Relaxed structures: amorphous Bi55Pb45 oxide

A learned potential made each cell by melting and quenching, and DFT then relaxed it at 0 K.

A cell of the glass, with its volume free (Bi24O56Pb20), relaxed in r2SCAN+rVV10:
100
Lattice="12.5619 0 0 0 12.5619 0 0 0 12.5619" pbc="T T T"
O 6.914 11.195 0.229
Bi 8.851 0.064 0.273
Bi 2.316 0.947 0.323
Pb 0.897 4.529 0.601
O 2.361 7.256 0.586
O 0.565 1.954 0.833
Bi 5.569 3.648 0.831
Pb 7.643 6.432 0.756
Bi 5.665 0.253 0.856
Bi 9.402 3.445 0.929
O 4.687 5.566 1.131
O 10.406 1.251 1.3
O 10.146 11.122 1.401
Bi 9.965 8.815 1.491
Bi 11.888 12.359 1.729
O 7.327 4.55 1.844
O 9.643 6.551 1.802
O 12.022 8.733 1.778
O 7.647 0.424 2.051
O 4.564 11.632 2.163
O 0.087 5.559 2.462
Pb 5.459 9.505 2.547
Bi 3.833 6.476 2.838
Pb 3.254 2.892 3.208
Pb 0.652 7.542 3.167
O 2.076 0.561 3.499
O 5.217 1.811 3.526
Pb 10.563 5.334 3.468
O 9.359 9.19 3.456
O 5.57 7.298 3.83
Bi 8.563 11.419 3.846
O 11.743 12.363 3.843
Bi 7.276 2.215 3.855
O 3.683 9.743 3.99
O 3.924 4.866 4.224
O 6.649 10.501 4.25
Pb 4.237 12.159 4.257
Bi 6.828 5.674 4.632
O 11.57 7.028 4.592
Bi 0.559 1.411 4.657
Bi 1.042 10.68 4.938
O 8.821 6.465 4.967
O 7.625 0.557 5.065
O 2.352 2.77 5.31
Bi 10.061 8.283 5.425
Pb 3.489 8.245 5.591
O 6.868 3.359 5.678
Bi 1.823 4.75 5.897
O 9.093 10.915 5.946
O 0.939 12.484 6.103
O 11.965 9.963 6.207
Pb 7.066 9.337 6.264
O 2.246 9.917 6.526
O 6.618 6.273 6.661
Bi 5.013 3.048 6.76
O 4.925 9.189 6.868
Bi 10.845 11.697 6.851
O 0.253 3.988 7.206
Pb 7.547 0.489 7.337
O 5.434 1.085 7.353
Pb 8.76 5.579 7.415
Bi 4.375 11.177 7.498
O 6.547 11.107 7.62
Bi 11.1 2.886 7.658
O 2.924 4.83 7.656
O 9.846 7.515 7.692
Pb 0.785 8.964 8.201
O 5.789 3.913 8.543
Pb 1.581 0.646 8.61
O 11.972 1.178 8.552
Pb 5.447 6.141 8.589
O 10.296 10.787 8.67
O 0.841 11.035 9.011
Bi 1.325 5.245 9.331
O 7.609 5.827 9.439
O 4.129 10.428 9.435
O 10.654 3.81 9.465
Pb 9.546 8.733 9.464
O 1.163 3.315 10.165
O 11.707 8.898 10.191
Pb 3.69 3.062 10.278
Bi 7.533 3.82 10.252
Pb 11.7 11.182 10.4
O 3.111 5.24 10.478
O 2.237 8.128 10.472
Pb 10.574 5.626 10.85
Bi 5.945 10.479 10.894
O 1.54 0.535 10.953
Pb 11.995 2.133 11.091
Pb 2.761 10.599 11.155
O 5.772 4.208 11.367
O 0.278 6.073 11.403
O 4.663 12.064 11.52
Bi 3.841 7.083 11.633
O 8.605 4.87 11.942
O 4.627 9.243 11.943
Bi 0.635 8.069 11.956
O 8.134 2.198 12.318
O 11.228 4.047 12.342
O 3.482 2.675 12.501

A cell of the glass, with its volume free (Bi24O56Pb20), relaxed in r2SCAN+rVV10:
100
Lattice="12.5676 0 0 0 12.5676 0 0 0 12.5676" pbc="T T T"
O 10.082 1.733 0.028
O 1.486 10.987 0.111
Bi 1.399 3.488 0.222
O 2.541 1.39 0.341
Pb 8.228 0.627 0.514
Pb 10.062 3.916 0.464
O 11.209 9.49 0.501
Pb 4.221 5.854 0.642
O 12.151 4.61 0.847
Pb 5.076 2.379 1.132
O 2.023 6.124 1.179
Bi 5.479 9.287 1.314
Bi 12.438 10.75 1.641
O 7.252 2.053 1.919
O 0.575 2.323 1.866
O 4.523 7.566 1.974
Bi 9.085 9.839 1.951
O 9.185 11.973 2.158
O 4.557 4.19 2.343
Bi 1.925 0.769 2.501
Pb 11.357 7.421 2.623
O 0.957 9.205 2.579
O 3.907 1.558 2.932
O 10.73 9.662 3.24
Bi 2.31 6.901 3.373
Bi 7.84 3.519 3.52
O 7.682 9.163 3.486
Pb 12.483 3.739 3.561
O 9.582 6.615 3.722
Pb 7.413 7.001 3.93
O 1.931 4.777 4.014
Bi 3.929 3.297 4.248
O 0.297 7.108 4.281
O 0.813 11.702 4.333
Bi 9.651 12.491 4.347
O 1.389 1.956 4.354
O 9.008 1.986 4.51
O 6.146 3.093 4.652
O 7.76 11.745 4.742
Bi 0.597 9.518 4.751
O 2.686 9.333 5.095
O 8.805 4.425 5.463
O 2.975 6.657 5.636
Pb 3.366 11.825 5.569
Bi 0.173 0.8 5.695
Bi 7.012 10.023 5.697
O 11.726 2.956 5.855
Bi 9.967 6.187 5.887
O 8.196 7.396 6.015
Bi 6.435 1.045 6.056
Bi 1.534 5.293 6.304
O 4.343 1.556 6.409
O 9.737 0.495 6.604
Bi 9.76 2.735 6.594
O 5.726 11.568 6.642
Pb 10.559 10.279 6.659
O 1.797 0.475 6.964
O 3.127 4.094 6.961
Bi 3.03 8.376 7.06
Pb 5.405 4.771 7.218
O 8.409 10.175 7.277
O 0.947 8.864 7.361
O 10.494 8.243 7.52
O 3.18 10.767 7.521
O 7.252 1.632 7.928
Bi 3.132 2.029 8.087
O 9.308 5.844 8.159
O 1.971 6.502 8.249
Bi 8.565 7.896 8.378
O 4.858 6.356 8.641
O 11.072 11.133 8.579
Bi 1.097 10.954 8.74
Pb 9.251 0.015 8.752
Pb 12.329 7.549 8.846
Pb 4.942 11.039 8.803
O 4.891 3.338 8.888
O 4.349 0.558 9.319
O 10.798 1.596 9.481
Pb 11.938 4.035 9.63
Pb 8.371 4.519 9.641
Bi 3.125 5.485 9.718
Pb 6.158 1.859 9.833
O 2.753 10.225 10.06
O 1.217 0.144 10.249
O 0.136 9.363 10.186
Pb 5.663 7.869 10.27
O 9.56 8.291 10.375
O 7.387 6.26 10.598
O 1.01 5.226 10.834
O 10.218 4.696 10.931
Pb 10.705 10.133 10.855
O 3.58 7.182 10.991
Bi 11.701 0.832 11.203
O 0.08 2.692 11.312
Bi 2.861 12.31 11.534
Bi 2.253 9.05 11.75
Pb 8.672 7.166 12.106
Pb 0.197 6.54 12.41
O 4.155 9.83 12.355
O 6.693 8.245 12.519

A cell of the glass, with its volume free (Bi24O56Pb20), relaxed in r2SCAN+rVV10:
100
Lattice="12.9667 0 0 0 12.9667 0 0 0 12.9667" pbc="T T T"
Pb 2.919 10.969 0.04
O 10.71 9.833 0.483
O 11.339 2.581 0.805
Bi 10.937 7.825 0.892
O 1.962 9.088 0.887
O 1.589 12.697 0.942
O 10.947 12.86 1.058
Bi 12.28 4.461 1.375
Pb 12.777 11.004 1.846
Pb 9.243 11.45 1.911
O 3.619 11.553 2.143
O 0.59 3.361 2.628
O 1.023 6.176 2.563
O 8.938 0.747 2.794
Pb 11.193 1.573 2.835
Bi 2.586 0.232 2.953
O 10.654 3.932 3.042
Bi 1.846 8.137 3.033
O 6.572 11.969 3.008
O 12.941 9.011 3.375
O 11.137 11.202 3.393
Bi 7.072 0.843 3.749
O 0.992 12.075 3.68
Bi 4.896 10.789 3.784
Bi 1.709 4.726 3.949
Bi 10.697 9.147 4.032
Bi 9.502 4.994 4.355
O 10.699 6.661 4.61
O 4.042 12.555 4.601
O 8.97 10.48 4.683
O 2.349 6.884 4.953
O 2.921 9.824 5.067
Pb 7.441 9.009 5.193
Pb 10.107 12.307 5.338
O 0.196 4.732 5.407
O 7.988 0.31 5.602
Pb 0.832 10.908 5.566
O 5.996 10.556 5.806
O 10.176 3.875 6.013
Bi 3.737 8.113 5.987
O 11.33 9.296 6.001
Pb 12.194 2.899 6.097
Pb 12.247 6.905 6.195
O 1.607 12.761 6.816
O 5.579 0.97 6.941
Pb 3.856 12.347 6.907
Bi 7.138 2.339 6.97
O 8.228 8.905 7.213
Pb 7.085 11.936 7.307
O 9.5 11.521 7.438
O 2.633 8.261 7.696
O 10.665 6.457 7.835
Bi 10.136 9.564 8.002
O 11.84 3.612 8.249
Bi 9.936 4.551 8.258
Pb 3.878 3.394 8.457
O 6.149 3.452 8.515
Pb 1.665 6.125 8.514
O 8.167 1.446 8.599
Bi 0.942 0.641 8.716
Bi 7.691 7.15 8.704
Pb 10.252 0.187 8.902
O 3.087 0.694 8.95
O 5.774 7.971 9.029
O 12.781 11.737 9.068
Bi 1.978 9.744 9.263
Pb 5.393 10.1 9.574
O 3.562 5.454 9.654
O 0.939 7.977 9.68
O 8.808 8.608 9.722
O 1.594 3.178 10.071
O 10.204 11.031 10.115
O 0.149 5.635 10.243
Pb 11.468 7.201 10.249
Pb 6.94 2.447 10.374
O 10.3 5.066 10.45
Bi 12.45 3.699 10.531
O 3.613 9.087 10.525
O 4.36 2.783 10.579
O 7.203 6.119 10.587
O 5.975 0.445 10.731
Pb 4.922 6.856 10.82
O 1.107 0.127 11.018
Bi 3.777 0.746 10.984
O 11.243 0.681 11.13
Bi 12.287 11.577 11.147
O 6.705 10.275 11.343
O 1.107 9.993 11.373
Bi 8.939 9.9 11.537
Bi 2.697 4.039 11.669
Pb 8.685 5.37 12.003
Bi 1.525 7.971 12.025
O 9.563 7.379 12.345
O 8.629 12.199 12.413
O 12.487 7.467 12.504
O 2.765 2.083 12.628
O 0.596 3.926 12.568
Pb 6.434 12.131 12.563
Bi 9.879 1.105 12.675
Bi 0.737 1.361 12.799

A cell of the glass, with its volume free (Bi24O56Pb20), relaxed in r2SCAN+rVV10:
100
Lattice="12.5625 0 0 0 12.5625 0 0 0 12.5625" pbc="T T T"
Pb 4.095 6.985 0.061
O 8.141 5.181 0.293
Pb 0.356 7.87 0.28
O 5.401 3.448 0.686
O 2.086 6.468 0.723
O 0.923 10.616 0.66
O 10.481 2.622 0.827
O 10.774 9.712 0.8
Bi 9.029 8.579 0.893
O 6.426 12.224 0.945
O 10.822 6.547 0.998
O 3.764 11.173 1.144
Bi 5.723 10.255 1.307
Pb 12.406 1.785 1.55
O 11.585 12.153 1.644
O 8.068 10.243 1.928
O 3.833 1.606 1.966
Pb 7.797 3.692 2.011
Bi 9.393 0.064 2.347
Bi 3.994 3.752 2.528
Bi 12.058 10.292 2.64
Pb 2.579 12.31 2.581
O 5.958 4.797 2.951
Pb 6.054 0.867 3.051
Pb 6.717 6.858 3.088
O 9.588 8.315 3.097
Pb 10.54 6.402 3.288
O 8.529 5.479 3.408
O 5.765 10.078 3.477
O 10.669 1.393 3.609
O 10.175 10.976 3.58
Pb 3.192 7.122 3.693
Bi 8.133 10.019 4.017
O 7.9 12.166 4.064
O 4.296 12.398 4.109
O 2.574 4.942 4.185
O 2.561 9.804 4.269
O 4.816 2.874 4.365
O 7.772 2.713 4.539
O 0.176 11.315 4.58
Bi 10.006 3.134 4.657
O 5.208 6.964 4.848
Pb 0.933 1.575 4.999
Bi 4.312 10.598 5.175
Bi 6.314 4.063 5.304
O 12.111 3.312 5.631
Bi 0.891 9.245 5.597
Bi 10.981 11.943 5.682
O 2.396 7.313 5.812
Bi 1.874 4.864 6.152
O 2.834 12.144 6.337
Bi 4.109 1.462 6.395
O 2.309 2.701 6.374
O 9.691 2.15 6.522
Bi 7.77 0.778 6.568
O 12.473 0.669 6.802
O 11.557 10.235 6.785
Pb 4.363 7.262 6.896
O 6.263 2.631 7.041
O 3.823 5.102 7.088
O 8.787 11.197 7.069
O 5.857 11.968 7.148
O 1.84 9.649 7.419
Bi 7.13 9.96 7.399
Pb 11.591 2.56 7.643
Bi 1.863 11.659 8.127
O 8.69 8.635 8.49
O 3.79 1.386 8.554
O 7.952 0.981 8.692
Pb 9.952 6.761 8.666
O 11.612 8.187 8.708
Pb 10.455 10.226 8.698
Pb 7.703 3.095 8.911
Pb 4 4.02 9.123
Bi 5.28 12.414 9.211
Bi 1.053 7.9 9.329
O 3.595 11.113 9.252
O 1.814 3.954 9.413
O 6.646 10.385 9.363
Bi 1.256 2.01 10.255
Pb 7.23 8.403 10.41
O 0.946 9.486 10.678
O 6.63 2.698 10.762
O 3.407 5.782 10.826
O 9.399 7.01 10.803
O 12.196 3.262 10.888
O 0.268 6.603 10.889
Bi 10.482 1.96 11.408
Pb 7.701 12.021 11.456
Pb 6.255 4.687 11.6
Bi 1.576 4.919 11.578
O 2.519 2.527 11.827
O 3.741 8.956 11.832
O 8.168 9.825 11.752
Bi 2.611 10.667 11.758
O 12.327 0.854 11.873
Bi 10.072 5.381 11.99
Bi 11.654 11.263 12.033
O 9.745 12.501 12.185
Pb 4.581 1.545 12.337
